Relaxed structures from a DFT study of an adatom of O on free-standing monolayer SnSe (puckered)

They can include metastable forms and reference structures, such as a clean host or a free molecule. Learned potentials proposed many of the starting structures, and made any amorphous part.

A slab (OSe50Sn50, charge -1, net moment 1 μB), relaxed in r2SCAN+rVV10:
101
Lattice="20.8404 0 0 0 22.4615 0 0 0 19" pbc="T T F"
Sn 12.505 13.513 7.345
Sn 12.488 17.976 7.347
Sn 0.176 4.431 7.386
Sn 0.032 9.037 7.417
Sn 8.34 8.97 7.422
Sn 16.7 9.002 7.424
Sn 4.25 9.063 7.366
Sn 0.008 13.533 7.368
Sn 4.199 13.542 7.366
Sn 8.381 13.537 7.356
Sn 16.662 13.506 7.357
Sn 8.321 18.044 7.389
Sn 16.664 18.011 7.373
Sn 20.836 18.041 7.421
Sn 4.168 18.071 7.43
Sn 0.004 0.051 7.49
Sn 8.309 0.061 7.496
Sn 12.465 0.077 7.479
Sn 12.537 4.517 7.538
Sn 16.74 4.548 7.538
Sn 12.525 8.975 7.458
Sn 4.116 0.107 7.614
Sn 8.272 4.52 7.556
Se 10.434 11.633 7.619
Se 14.593 11.636 7.624
Se 2.098 11.675 7.614
Se 6.293 11.686 7.617
Se 18.768 11.66 7.623
Se 10.41 16.119 7.561
Se 14.577 16.118 7.585
Se 2.094 16.172 7.629
Se 6.237 16.173 7.614
Se 18.754 16.154 7.618
Se 14.535 20.622 7.626
Sn 16.629 22.452 7.597
Sn 3.997 4.364 7.666
Se 6.261 7.13 7.731
Se 10.435 7.106 7.722
Se 14.623 7.119 7.749
Se 18.777 7.171 7.746
Se 2.177 7.257 7.67
Se 2.064 20.636 7.722
Se 18.711 20.59 7.713
Se 6.247 20.658 7.69
Se 10.413 20.662 7.685
Se 10.416 2.689 7.777
Se 14.645 2.659 7.803
Se 18.858 2.734 7.76
Se 6.199 2.636 7.851
Se 1.962 2.58 8.308
Se 0.148 5.209 9.969
Se 4.227 9.508 10.022
Se 0.006 13.92 10.029
Se 4.184 13.919 10.024
Se 8.343 13.93 10.012
Se 12.492 13.903 9.995
Se 16.67 13.9 10.013
Se 8.339 18.333 10.036
Se 12.467 18.305 10.009
Se 16.611 18.324 10.036
Se 20.655 0.195 10.146
Se 8.368 9.444 10.064
Se 12.523 9.418 10.102
Se 0.023 9.476 10.067
Se 16.681 9.451 10.072
Se 20.833 18.339 10.09
Se 4.151 18.412 10.097
Se 8.347 0.395 10.173
Se 12.472 0.406 10.156
Se 8.334 4.924 10.205
Se 12.534 4.921 10.198
Se 16.777 4.884 10.206
Sn 10.416 15.835 10.243
Se 16.467 0.144 10.315
Se 4.216 0.232 10.268
Se 4.181 4.99 10.261
Sn 2.124 11.342 10.284
Sn 6.316 11.349 10.287
Sn 10.447 11.307 10.291
Sn 14.592 11.315 10.296
Sn 18.763 11.323 10.294
Sn 2.095 15.788 10.288
Sn 6.277 15.803 10.277
Sn 14.571 15.767 10.258
Sn 18.747 15.774 10.281
Sn 10.379 20.159 10.334
Sn 14.572 20.203 10.29
Sn 18.608 2.095 10.382
Sn 10.389 2.282 10.43
Sn 6.248 6.809 10.412
Sn 10.418 6.784 10.395
Sn 14.653 6.758 10.413
Sn 18.806 6.844 10.42
Sn 2.205 6.978 10.354
Sn 18.748 20.2 10.382
Sn 2.05 20.264 10.38
Sn 6.135 20.398 10.373
Sn 6.167 2.156 10.503
Sn 14.536 2.227 10.453
Sn 1.053 2.596 11.175
O 19.924 2.839 11.655

A slab (OSe50Sn50, charge -1, net moment 1 μB), relaxed in r2SCAN+rVV10:
101
Lattice="20.8404 0 0 0 22.4615 0 0 0 19" pbc="T T F"
Sn 0.022 13.535 7.428
Sn 4.198 13.546 7.422
Sn 8.363 13.513 7.405
Sn 12.496 13.459 7.362
Sn 16.669 13.495 7.402
Sn 8.363 17.986 7.406
Sn 12.52 17.978 7.407
Sn 16.668 17.994 7.428
Sn 8.284 8.944 7.52
Sn 0.053 9.037 7.526
Sn 4.214 9.013 7.506
Sn 12.466 8.993 7.526
Sn 16.705 9.024 7.507
Sn 4.205 18.031 7.464
Sn -0.001 18.052 7.511
Sn 8.323 0.074 7.61
Sn 12.49 0.092 7.587
Se 10.448 11.55 7.647
Se 6.324 16.077 7.615
Se 10.463 16.107 7.598
Se 14.579 16.092 7.616
Sn 4.153 0.032 7.728
Sn 16.681 0.035 7.723
Sn 0.112 4.449 7.715
Sn 8.24 4.503 7.7
Sn 12.513 4.554 7.681
Sn 16.718 4.597 7.706
Se 14.598 11.607 7.662
Se 2.107 11.668 7.691
Se 6.277 11.675 7.672
Se 18.78 11.653 7.682
Se 18.753 16.135 7.667
Se 2.09 16.17 7.668
Se 14.576 20.664 7.736
Sn 0.071 22.442 7.684
Se 10.394 7.103 7.826
Se 14.625 7.122 7.802
Se 2.148 20.508 7.796
Se 6.287 20.642 7.772
Se 18.71 20.589 7.84
Se 10.438 20.683 7.758
Se 10.418 2.697 7.917
Sn 3.942 4.327 7.887
Se 6.22 7.078 7.871
Se 2.148 7.21 7.85
Se 18.79 7.193 7.864
Se 6.171 2.619 8.008
Se 14.644 2.716 7.979
Se 18.819 2.675 8.007
Se 1.891 2.547 8.541
Se 12.498 13.864 10.007
Se 4.221 9.52 10.146
Se 16.676 9.498 10.149
Se 0.013 13.93 10.084
Se 4.191 13.94 10.076
Se 8.392 13.876 10.052
Se 16.665 13.881 10.057
Se 4.265 18.257 10.111
Se 8.388 18.29 10.055
Se 12.503 18.31 10.074
Se 16.593 18.267 10.089
Se 12.53 9.4 10.175
Se 0.029 9.514 10.172
Se 8.333 9.459 10.152
Se 20.814 18.3 10.184
Se 8.36 0.371 10.294
Se 12.474 0.387 10.273
Se 8.314 4.909 10.35
Se 12.509 4.993 10.337
Se 0.081 5.214 10.3
Sn 10.403 11.334 10.324
Sn 14.576 11.349 10.343
Sn 2.107 15.824 10.336
Sn 6.267 15.849 10.299
Sn 10.424 15.777 10.281
Sn 14.573 15.752 10.29
Sn 18.748 15.78 10.332
Se 0.008 22.329 10.326
Se 4.234 0.142 10.384
Se 16.552 0.236 10.444
Se 16.753 5.054 10.39
Sn 2.138 11.382 10.365
Sn 6.294 11.379 10.353
Sn 18.765 11.376 10.359
Sn 10.396 20.142 10.397
Sn 14.591 20.171 10.378
Sn 6.16 20.278 10.45
Se 4.149 4.971 10.469
Sn 10.36 6.811 10.507
Sn 14.515 6.946 10.467
Sn 2.17 6.967 10.545
Sn 18.84 7.009 10.547
Sn 18.744 20.179 10.506
Sn 2.016 20.292 10.492
Sn 6.151 2.093 10.648
Sn 14.486 2.22 10.611
Sn 10.375 2.269 10.561
Sn 18.188 2.534 10.579
Sn 6.218 6.79 10.556
Sn 0.972 2.294 11.296
O 19.826 2.562 11.638

A slab (OSe50Sn50, charge -1, net moment 1 μB), relaxed in r2SCAN+rVV10:
101
Lattice="20.8404 0 0 0 22.4615 0 0 0 19" pbc="T T F"
Sn 0 9.044 7.628
Sn 4.184 9.026 7.597
Sn 8.352 9.013 7.556
Sn 12.49 9.013 7.556
Sn 16.657 9.026 7.597
Sn 4.168 13.542 7.638
Sn 8.343 13.491 7.555
Sn 12.498 13.491 7.555
Sn 16.673 13.543 7.639
Sn 4.188 4.532 7.687
Sn 8.331 4.473 7.692
Sn 12.51 4.473 7.692
Sn 16.653 4.532 7.688
Sn 0 4.571 7.729
Sn 0 13.561 7.69
Sn 8.337 18.03 7.73
Sn 12.504 18.03 7.73
Sn 8.284 0.024 7.832
Sn 12.556 0.024 7.832
Se 10.421 7.134 7.83
Se 10.421 11.575 7.752
Se 6.243 11.65 7.808
Se 14.598 11.651 7.808
Sn 4.181 17.978 7.803
Sn 16.66 17.978 7.804
Sn 0 22.304 7.763
Se 6.249 7.145 7.859
Se 14.592 7.144 7.86
Se 2.087 7.174 7.89
Se 18.754 7.174 7.89
Se 2.083 11.667 7.875
Se 18.758 11.667 7.875
Se 6.296 16.11 7.892
Se 14.545 16.11 7.893
Se 10.42 16.18 7.902
Se 6.237 2.632 8.031
Se 10.42 2.611 8
Se 14.604 2.632 8.032
Se 2.074 16.127 8.04
Se 18.768 16.128 8.04
Sn 0.001 18.039 7.96
Se 10.421 20.653 8.041
Sn 4.056 22.458 7.965
Sn 16.785 22.457 7.966
Se 2.097 2.733 8.064
Se 18.745 2.732 8.065
Se 6.179 20.638 8.131
Se 14.661 20.638 8.13
Se 2.013 20.609 8.489
Se 18.828 20.609 8.49
Se 4.187 9.43 10.25
Se 8.342 9.413 10.203
Se 12.5 9.414 10.203
Se 8.37 13.797 10.203
Se 12.471 13.796 10.203
Se 0.001 0.849 10.261
Se 4.194 4.998 10.334
Se 8.353 4.968 10.326
Se 12.488 4.967 10.326
Se 16.647 4.998 10.335
Se 0 9.431 10.287
Se 16.654 9.43 10.25
Se 4.211 13.844 10.303
Se 16.63 13.845 10.303
Se 0 5.044 10.37
Sn 10.421 11.348 10.438
Se 0.001 13.837 10.365
Se 8.36 18.346 10.409
Se 12.481 18.347 10.409
Se 8.331 0.427 10.486
Se 12.51 0.427 10.486
Sn 6.302 6.868 10.534
Sn 10.421 6.854 10.511
Sn 14.539 6.868 10.534
Sn 2.102 11.297 10.535
Sn 6.286 11.304 10.483
Sn 14.555 11.304 10.483
Sn 18.739 11.297 10.535
Sn 10.42 15.63 10.546
Se 4.296 18.116 10.454
Se 16.544 18.116 10.454
Se 4.15 0.532 10.59
Se 16.691 0.531 10.59
Sn 2.111 6.887 10.565
Sn 18.73 6.886 10.566
Sn 6.212 15.806 10.575
Sn 14.628 15.806 10.576
Sn 6.272 2.333 10.713
Sn 10.421 2.284 10.677
Sn 14.569 2.332 10.713
Sn 2.189 2.526 10.746
Sn 18.652 2.525 10.746
Sn 2.106 15.7 10.694
Sn 18.736 15.701 10.694
Se 0.001 18.093 10.653
Sn 10.42 20.233 10.689
Sn 6.206 20.085 10.763
Sn 14.635 20.085 10.762
Sn 1.793 20.235 11.21
Sn 19.05 20.234 11.21
O 0.002 21.234 11.445

A slab (OSe50Sn50, charge -1, net moment 1 μB), relaxed in HSE06:
101
Lattice="20.9809 0 0 0 22.5508 0 0 0 19" pbc="T T F"
Sn 12.578 13.502 7.388
Sn 16.78 13.54 7.433
Sn 8.408 13.557 7.437
Sn 8.422 18.037 7.449
Sn 12.603 18.028 7.44
Sn 4.234 9.039 7.546
Sn 8.332 8.978 7.546
Sn 12.534 9.026 7.547
Sn 16.809 9.056 7.53
Sn 0.018 13.583 7.467
Sn 4.219 13.595 7.463
Sn 4.229 18.094 7.523
Sn 16.78 18.058 7.474
Sn 12.567 0.075 7.622
Sn 0.053 9.066 7.564
Se 10.515 11.586 7.604
Se 14.698 11.64 7.615
Se 6.307 11.711 7.637
Se 18.906 11.688 7.642
Se 6.365 16.129 7.586
Se 14.679 16.144 7.579
Se 10.537 16.15 7.563
Se 18.88 16.194 7.642
Sn 20.978 18.121 7.572
Sn 16.783 0.015 7.746
Sn 8.374 0.056 7.656
Sn 8.279 4.507 7.741
Sn 12.58 4.564 7.703
Sn 16.807 4.626 7.722
Se 2.116 11.706 7.66
Se 2.099 16.23 7.654
Se 14.671 20.733 7.723
Se 10.505 20.751 7.734
Sn 4.189 0.008 7.801
Sn 0.109 4.462 7.761
Se 6.26 7.102 7.847
Se 10.452 7.124 7.788
Se 14.71 7.145 7.755
Se 2.158 7.22 7.829
Se 18.912 7.215 7.824
Se 2.158 20.585 7.8
Se 6.33 20.704 7.764
Se 18.832 20.668 7.831
Sn 0.073 22.529 7.767
Se 10.477 2.694 7.886
Se 14.729 2.723 7.943
Sn 3.952 4.331 7.946
Se 6.199 2.613 8.004
Se 18.923 2.694 7.991
Se 1.881 2.555 8.583
Se 12.587 13.894 10.033
Se 8.452 13.907 10.084
Se 16.775 13.918 10.089
Se 0.006 13.969 10.124
Se 4.212 13.982 10.119
Se 8.468 18.324 10.098
Se 16.694 18.315 10.134
Se 12.589 18.359 10.11
Se 12.612 9.425 10.195
Se 0.021 9.541 10.209
Se 4.242 9.549 10.185
Se 8.387 9.495 10.177
Se 16.782 9.525 10.171
Sn 10.494 15.816 10.245
Se 4.315 18.293 10.169
Se 20.943 18.364 10.246
Se 8.424 0.355 10.338
Se 12.553 0.383 10.304
Se 0.07 5.247 10.337
Sn 2.144 11.418 10.333
Sn 6.331 11.415 10.317
Sn 10.466 11.377 10.279
Sn 14.668 11.383 10.294
Sn 18.883 11.411 10.318
Sn 14.67 15.796 10.252
Sn 18.868 15.829 10.303
Sn 2.113 15.869 10.316
Sn 6.301 15.9 10.268
Se 8.369 4.927 10.384
Se 12.582 5.011 10.356
Se 16.853 5.07 10.405
Sn 14.59 6.979 10.419
Sn 10.471 20.199 10.371
Sn 14.684 20.226 10.362
Sn 6.214 20.331 10.442
Se 0.026 22.371 10.406
Se 4.305 0.09 10.455
Se 16.651 0.243 10.465
Sn 10.443 2.273 10.531
Sn 18.241 2.549 10.54
Se 4.186 5.009 10.513
Sn 6.264 6.823 10.533
Sn 10.422 6.836 10.469
Sn 2.182 6.994 10.524
Sn 18.95 7.043 10.504
Sn 18.861 20.256 10.493
Sn 2.028 20.354 10.495
Sn 6.207 2.075 10.643
Sn 14.568 2.234 10.576
Sn 0.874 2.325 11.337
O 19.864 2.549 11.612

A slab (OSe50Sn50, charge -2), relaxed in r2SCAN+rVV10:
101
Lattice="20.8404 0 0 0 22.4615 0 0 0 19" pbc="T T F"
Sn 8.356 13.488 7.042
Sn 12.483 13.488 7.042
Sn 4.186 13.506 7.124
Sn 16.654 13.506 7.123
Sn 8.34 18.009 7.089
Sn 12.5 18.009 7.088
Sn 0 13.53 7.176
Se 10.42 16.108 7.246
Sn 4.164 18.08 7.227
Sn 16.676 18.08 7.227
Sn 8.308 8.895 7.293
Sn 12.531 8.895 7.293
Sn 4.171 8.971 7.303
Sn 16.67 8.971 7.302
Se 10.42 11.607 7.336
Se 6.237 16.171 7.323
Se 14.603 16.17 7.322
Sn 0 18.098 7.302
Sn 8.324 0.114 7.431
Sn 12.516 0.114 7.431
Sn 0 8.997 7.352
Se 6.259 11.64 7.377
Se 14.581 11.641 7.377
Se 2.083 11.665 7.435
Se 18.757 11.665 7.435
Se 2.081 16.197 7.429
Se 18.759 16.197 7.429
Sn 4.144 0.05 7.545
Sn 16.696 0.05 7.545
Se 6.282 20.658 7.54
Se 10.42 20.726 7.525
Se 14.558 20.658 7.539
Sn 8.253 4.509 7.573
Sn 12.587 4.509 7.573
Se 10.42 7.055 7.648
Se 6.214 7.074 7.701
Se 14.626 7.074 7.7
Se 2.098 7.187 7.718
Se 18.742 7.188 7.718
Se 2.065 20.645 7.745
Se 18.774 20.646 7.745
Sn 0 0.155 7.757
Se 10.42 2.698 7.771
Sn 0.001 4.324 7.84
Sn 3.937 4.376 7.814
Sn 16.903 4.378 7.815
Se 6.16 2.654 7.909
Se 14.681 2.654 7.909
Se 1.977 2.579 8.604
Se 18.863 2.581 8.601
Se 8.354 13.922 9.672
Se 12.486 13.923 9.673
Se 8.38 18.263 9.735
Se 12.461 18.264 9.734
Se 0 13.94 9.826
Se 4.199 13.929 9.768
Se 16.641 13.93 9.767
Se 8.359 9.491 9.892
Se 12.482 9.491 9.892
Se 4.22 9.555 9.919
Se 16.62 9.555 9.918
Sn 10.42 15.856 9.937
Se 4.232 18.302 9.891
Se 16.607 18.301 9.89
Se 0 9.575 9.975
Sn 10.42 11.378 10.025
Sn 6.298 15.809 9.994
Sn 14.542 15.81 9.994
Se -0.001 18.284 9.986
Se 8.372 0.361 10.12
Se 12.469 0.361 10.12
Sn 2.125 11.41 10.116
Sn 6.311 11.403 10.063
Sn 14.529 11.403 10.063
Sn 18.716 11.41 10.115
Sn 2.111 15.794 10.081
Sn 18.729 15.794 10.081
Sn 10.42 20.087 10.139
Se 4.327 0.074 10.193
Se 16.513 0.073 10.193
Se 8.324 4.948 10.214
Se 12.517 4.948 10.213
Sn 6.21 20.275 10.213
Sn 14.629 20.274 10.211
Se 0 5.344 10.313
Sn 10.42 6.802 10.335
Sn 10.42 2.258 10.406
Se 4.143 5.069 10.381
Se 16.697 5.069 10.382
Sn 6.237 6.855 10.394
Sn 14.604 6.855 10.394
Sn 2.097 7.052 10.422
Sn 18.743 7.052 10.421
Sn 2.09 20.153 10.379
Sn 18.749 20.153 10.379
Se -0.001 22.424 10.435
Sn 6.201 2.073 10.523
Sn 14.64 2.073 10.523
Sn 1.766 2.062 11.373
Sn 19.072 2.064 11.369
O -0.001 2.776 11.958

A slab (OSe50Sn50), relaxed in r2SCAN+rVV10:
101
Lattice="20.8404 0 0 0 22.4615 0 0 0 19" pbc="T T F"
Se 18.757 7.073 7.337
Sn 16.766 8.927 7.333
Sn 20.747 8.926 7.33
Sn 0.038 0.026 7.439
Sn 8.336 0.049 7.434
Sn 16.632 0.026 7.44
Sn 4.157 4.526 7.403
Sn 8.335 4.52 7.41
Sn 12.513 4.526 7.406
Sn 16.697 4.743 7.358
Sn 20.813 4.742 7.354
Sn 4.157 9.008 7.363
Sn 8.336 9.018 7.391
Sn 12.515 9.009 7.367
Sn 4.148 13.501 7.403
Sn 8.336 13.494 7.392
Sn 12.525 13.501 7.406
Sn 16.677 13.471 7.383
Sn 20.836 13.472 7.382
Sn 0.003 17.984 7.422
Sn 4.183 18.005 7.426
Sn 12.49 18.004 7.428
Sn 16.669 17.984 7.424
Sn 4.162 0.116 7.463
Sn 12.51 0.117 7.465
Sn 8.336 18.066 7.453
Se 18.755 2.782 7.639
Se 6.25 7.153 7.644
Se 10.423 7.152 7.646
Se 2.088 11.642 7.647
Se 6.25 11.631 7.638
Se 10.422 11.632 7.639
Se 14.584 11.64 7.648
Se 18.756 11.607 7.628
Se 2.054 2.705 7.674
Se 6.255 2.654 7.69
Se 10.415 2.654 7.691
Se 14.617 2.706 7.676
Se 2.078 7.116 7.65
Se 14.594 7.117 7.65
Se 2.092 16.136 7.669
Se 14.58 16.135 7.67
Se 18.756 16.135 7.672
Se 6.265 16.169 7.682
Se 10.407 16.168 7.683
Se 2.072 20.659 7.716
Se 6.228 20.661 7.689
Se 10.445 20.661 7.69
Se 14.599 20.66 7.719
Se 18.756 20.656 7.706
Sn 18.756 1.92 10.044
Se 0.099 4.925 10.008
Se 16.573 4.925 10.012
Se 16.704 9.307 10.026
Se 20.81 9.308 10.022
Se 4.152 9.383 10.022
Se 12.519 9.384 10.026
Se 8.335 0.409 10.104
Se 4.138 0.475 10.117
Se 12.533 0.476 10.12
Se 4.156 4.926 10.072
Se 8.335 4.93 10.069
Se 12.516 4.926 10.075
Se 8.336 9.396 10.059
Se 0.001 13.86 10.052
Se 4.183 13.881 10.07
Se 8.335 13.868 10.059
Se 12.49 13.88 10.073
Se 16.672 13.86 10.053
Se 0.007 18.357 10.094
Se 4.17 18.386 10.099
Se 8.336 18.437 10.116
Se 12.502 18.386 10.101
Se 16.665 18.358 10.096
Se 0.017 0.448 10.161
Se 16.655 0.448 10.163
Sn 6.255 6.793 10.313
Sn 10.415 6.792 10.314
Sn 2.06 6.87 10.335
Sn 14.611 6.871 10.335
Sn 1.997 11.188 10.308
Sn 14.677 11.189 10.31
Sn 18.757 11.158 10.3
Sn 6.232 11.253 10.303
Sn 10.44 11.254 10.304
Sn 2.081 15.717 10.331
Sn 6.255 15.737 10.339
Sn 10.417 15.736 10.34
Sn 14.592 15.716 10.333
Sn 18.757 15.704 10.334
Sn 6.247 2.289 10.36
Sn 10.424 2.29 10.36
Sn 2.12 2.514 10.35
Sn 14.551 2.513 10.353
Sn 2.114 20.198 10.369
Sn 14.558 20.197 10.371
Sn 18.756 20.184 10.365
Sn 6.254 20.305 10.352
Sn 10.418 20.304 10.354
O 18.758 3.039 11.62
Sn 18.758 5.065 11.67

A slab (OSe50Sn50), relaxed in HSE06:
101
Lattice="20.9809 0 0 0 22.5508 0 0 0 19" pbc="T T F"
Se 18.884 7.123 7.279
Sn 16.882 8.968 7.324
Sn 20.884 8.968 7.323
Sn 0.039 0.022 7.439
Sn 16.746 0.022 7.438
Sn 8.393 0.058 7.435
Sn 8.393 4.543 7.421
Sn 4.181 4.554 7.429
Sn 12.605 4.557 7.431
Sn 16.822 4.766 7.425
Sn 20.945 4.765 7.421
Sn 4.18 9.042 7.376
Sn 12.603 9.044 7.377
Sn 8.391 9.055 7.398
Sn 8.392 13.543 7.378
Sn 16.786 13.527 7.369
Sn 20.978 13.527 7.369
Sn 4.181 13.56 7.389
Sn 12.603 13.559 7.389
Sn 0.004 18.056 7.41
Sn 4.212 18.078 7.412
Sn 8.393 18.145 7.436
Sn 12.573 18.077 7.413
Sn 16.78 18.056 7.411
Sn 4.194 0.123 7.464
Sn 12.592 0.124 7.466
Se 2.07 2.721 7.633
Se 6.299 2.669 7.635
Se 10.486 2.67 7.636
Se 14.716 2.722 7.636
Se 2.088 7.139 7.612
Se 14.696 7.14 7.613
Se 6.288 7.181 7.591
Se 10.495 7.182 7.591
Se 2.109 11.699 7.573
Se 6.295 11.675 7.568
Se 10.489 11.675 7.568
Se 14.675 11.698 7.574
Se 18.883 11.655 7.556
Se 2.108 16.2 7.588
Se 6.308 16.24 7.603
Se 10.477 16.239 7.603
Se 14.677 16.199 7.589
Se 18.883 16.204 7.594
Se 6.272 20.748 7.616
Se 10.515 20.748 7.617
Se 18.883 20.733 7.645
Se 18.883 2.782 7.672
Se 2.087 20.745 7.657
Se 14.698 20.745 7.658
Sn 18.883 1.864 10.046
Se 4.184 9.434 10.031
Se 12.599 9.434 10.032
Se 16.802 9.381 10.011
Se 20.963 9.38 10.01
Se 0.001 13.919 10.037
Se 8.392 13.93 10.042
Se 16.783 13.919 10.037
Se 8.393 0.402 10.107
Se 4.182 0.473 10.118
Se 12.604 0.474 10.119
Se 0.119 4.941 10.072
Se 4.182 4.945 10.099
Se 12.602 4.946 10.102
Se 16.666 4.943 10.075
Se 8.392 4.957 10.078
Se 8.391 9.435 10.065
Se 4.215 13.944 10.055
Se 12.568 13.943 10.055
Se 0.011 18.421 10.083
Se 16.774 18.421 10.083
Se 4.197 18.455 10.085
Se 8.393 18.513 10.099
Se 12.588 18.454 10.086
Se 0.014 0.424 10.165
Se 16.771 0.424 10.164
Sn 18.882 11.224 10.229
Sn 2.016 11.259 10.237
Sn 6.277 11.308 10.234
Sn 10.506 11.308 10.234
Sn 14.767 11.259 10.238
Sn 6.295 2.298 10.302
Sn 10.49 2.299 10.302
Sn 2.152 2.519 10.303
Sn 14.634 2.519 10.305
Sn 6.301 6.827 10.258
Sn 10.483 6.828 10.258
Sn 2.081 6.912 10.297
Sn 14.704 6.914 10.298
Sn 2.097 15.784 10.251
Sn 6.299 15.806 10.26
Sn 10.485 15.806 10.26
Sn 14.686 15.783 10.252
Sn 18.882 15.768 10.255
Sn 2.129 20.266 10.307
Sn 14.655 20.266 10.308
Sn 18.882 20.251 10.303
Sn 6.299 20.388 10.278
Sn 10.487 20.387 10.278
O 18.883 2.99 11.609
Sn 18.884 5.001 11.721

A slab (OSe50Sn50, charge +2), relaxed in HSE06:
101
Lattice="20.9809 0 0 0 22.5508 0 0 0 19" pbc="T T F"
Se 18.885 2.801 7.699
Sn 0.186 4.592 7.828
Sn 20.9 17.885 7.841
Se 2.054 20.684 7.823
Sn 16.703 4.711 7.939
Sn 16.809 22.468 7.937
Sn 8.466 0.005 8.039
Sn 4.343 0.122 8.04
Sn 8.363 4.501 8.049
Sn 12.537 4.577 8.011
Sn 4.279 9.043 7.964
Sn 8.339 9.011 8.025
Sn 0.051 9.08 7.974
Sn 16.786 9.104 7.979
Sn 0.022 13.492 7.963
Sn 4.226 13.54 8.011
Sn 16.749 13.499 7.982
Sn 12.576 13.57 8.043
Sn 12.609 18.018 8.035
Sn 16.77 18.016 8.034
Sn 12.607 0.031 8.055
Sn 12.522 9.049 8.059
Sn 8.429 13.549 8.082
Sn 4.242 18.056 8.059
Sn 8.439 18.115 8.105
Se 14.692 2.756 8.207
Sn 4.105 4.437 8.181
Se 2.18 7.225 8.201
Se 14.692 7.166 8.225
Se 18.881 7.214 8.192
Se 2.132 11.64 8.208
Se 14.652 11.638 8.24
Se 18.899 11.647 8.187
Se 6.343 11.708 8.247
Se 14.706 16.128 8.229
Se 18.846 16.066 8.176
Se 2.133 16.19 8.22
Se 6.343 20.7 8.219
Se 6.259 2.603 8.282
Se 10.504 2.651 8.272
Se 6.297 7.108 8.284
Se 10.453 7.161 8.251
Se 10.506 11.628 8.263
Se 6.283 16.217 8.329
Se 10.526 16.178 8.262
Se 10.552 20.679 8.281
Se 14.739 20.689 8.279
Se 18.914 20.672 8.341
Sn 0.079 0.008 8.589
Se 1.961 2.621 8.614
Sn 18.479 2.519 10.178
Sn 1.916 19.998 10.267
Se 0.068 5.163 10.49
Se 16.869 0.573 10.631
Se 4.237 9.438 10.645
Se 0.018 13.875 10.641
Se 20.939 18.303 10.565
Se 4.288 0.246 10.695
Se 8.425 0.366 10.725
Se 12.635 0.443 10.714
Se 17.145 4.646 10.705
Se 8.363 4.853 10.715
Se 12.557 4.993 10.702
Se 0.001 9.401 10.657
Se 8.391 9.439 10.705
Se 16.791 9.463 10.654
Se 4.207 13.891 10.693
Se 12.577 13.925 10.704
Se 16.785 13.853 10.669
Se 16.789 18.334 10.705
Se 8.442 18.416 10.745
Se 12.654 18.402 10.723
Se 4.201 4.923 10.81
Se 12.646 9.311 10.769
Se 8.416 13.931 10.774
Se 4.025 18.668 10.799
Sn 10.486 2.28 10.942
Sn 14.578 2.42 10.878
Sn 10.362 6.779 10.927
Sn 2.229 6.925 10.889
Sn 14.428 7.046 10.879
Sn 18.992 6.994 10.854
Sn 2.14 11.29 10.881
Sn 6.299 11.316 10.922
Sn 10.432 11.298 10.921
Sn 14.705 11.332 10.911
Sn 18.89 11.32 10.869
Sn 2.087 15.723 10.9
Sn 18.849 15.691 10.852
Sn 14.668 15.776 10.913
Sn 10.492 15.885 10.946
Sn 14.714 20.215 10.941
Sn 6.215 20.697 10.925
O 20.146 1.967 10.975
Sn 6.238 2.184 10.963
Sn 6.278 6.75 10.97
Sn 6.326 15.753 10.978
Sn 10.475 20.257 10.962
Sn 18.884 20.259 11.001
Se 0.68 21.963 11.236
Sn 1.098 2.574 11.301

A slab (OSe50Sn50, charge +1, net moment 1 μB), relaxed in HSE06:
101
Lattice="20.9809 0 0 0 22.5508 0 0 0 19" pbc="T T F"
Se 18.787 2.851 7.746
Sn 16.65 4.712 7.749
Se 2.192 20.588 7.726
Sn 0.052 4.605 7.822
Sn 16.733 9.132 7.834
Sn 20.908 17.935 7.752
Sn 4.289 0.01 7.893
Sn 8.474 0.011 7.942
Sn 8.367 4.521 7.938
Sn 12.541 4.546 7.883
Sn 4.222 9.028 7.927
Sn 8.346 9.035 7.925
Sn 0.011 9.082 7.861
Sn 12.488 9.129 7.908
Sn 0.019 13.524 7.871
Sn 16.751 13.541 7.885
Sn 4.221 13.558 7.907
Sn 12.55 13.611 7.948
Sn 4.241 18.107 7.916
Sn 12.637 0.04 7.978
Sn 16.841 0.037 7.98
Sn 4.149 4.487 8.034
Se 18.869 7.233 8.037
Se 14.604 7.26 7.992
Sn 8.372 13.609 8.009
Sn 8.434 18.103 8.017
Sn 12.628 18.064 7.992
Sn 16.799 18.107 8.007
Se 6.288 2.644 8.144
Se 10.494 2.638 8.138
Se 14.681 2.727 8.093
Se 6.282 7.132 8.149
Se 2.109 7.178 8.086
Se 10.455 7.194 8.107
Se 2.136 11.675 8.091
Se 6.305 11.694 8.139
Se 10.453 11.719 8.139
Se 14.66 11.673 8.095
Se 18.891 11.674 8.054
Se 18.847 16.11 8.071
Se 2.115 16.22 8.089
Se 14.732 16.194 8.144
Se 6.373 20.658 8.098
Se 6.324 16.215 8.209
Se 10.552 16.18 8.169
Se 10.565 20.7 8.183
Se 14.754 20.723 8.21
Se 2.028 2.652 8.353
Se 18.908 20.776 8.379
Sn 20.97 0.248 8.763
Sn 1.977 19.947 10.152
O 20.442 1.661 10.384
Sn 18.686 2.723 10.366
Se 4.325 0.255 10.549
Se 16.736 5.049 10.464
Se 20.871 5.001 10.529
Se 0.002 9.439 10.532
Se 16.766 9.447 10.515
Se 0.012 13.884 10.545
Se 20.954 18.3 10.469
Se 8.438 0.378 10.62
Se 12.658 0.458 10.64
Se 16.909 0.63 10.642
Se 8.389 4.902 10.601
Se 12.562 4.971 10.555
Sn 14.567 6.916 10.65
Se 4.182 9.394 10.604
Se 8.378 9.439 10.599
Se 12.565 9.437 10.596
Se 4.206 13.92 10.578
Se 12.598 13.923 10.614
Se 16.793 13.884 10.566
Se 4.178 4.943 10.679
Sn 18.767 7.007 10.702
Sn 18.873 11.313 10.727
Se 8.384 13.963 10.696
Sn 18.854 15.72 10.74
Se 8.465 18.421 10.661
Se 12.665 18.431 10.673
Se 16.807 18.374 10.682
Se 4.088 18.607 10.674
Sn 6.262 2.193 10.805
Sn 10.522 2.301 10.808
Sn 14.667 2.403 10.773
Sn 6.284 6.777 10.832
Sn 10.423 6.808 10.777
Sn 2.136 6.856 10.752
Sn 2.099 11.304 10.765
Sn 6.281 11.287 10.806
Sn 10.458 11.32 10.802
Sn 14.63 11.348 10.763
Sn 2.092 15.743 10.767
Sn 14.684 15.792 10.815
Sn 10.476 15.888 10.845
Sn 6.234 20.669 10.795
Sn 6.313 15.796 10.852
Sn 10.496 20.275 10.858
Sn 14.735 20.287 10.863
Sn 1.33 2.461 11.005
Sn 18.921 20.274 10.996
Se 0.857 21.864 11.274
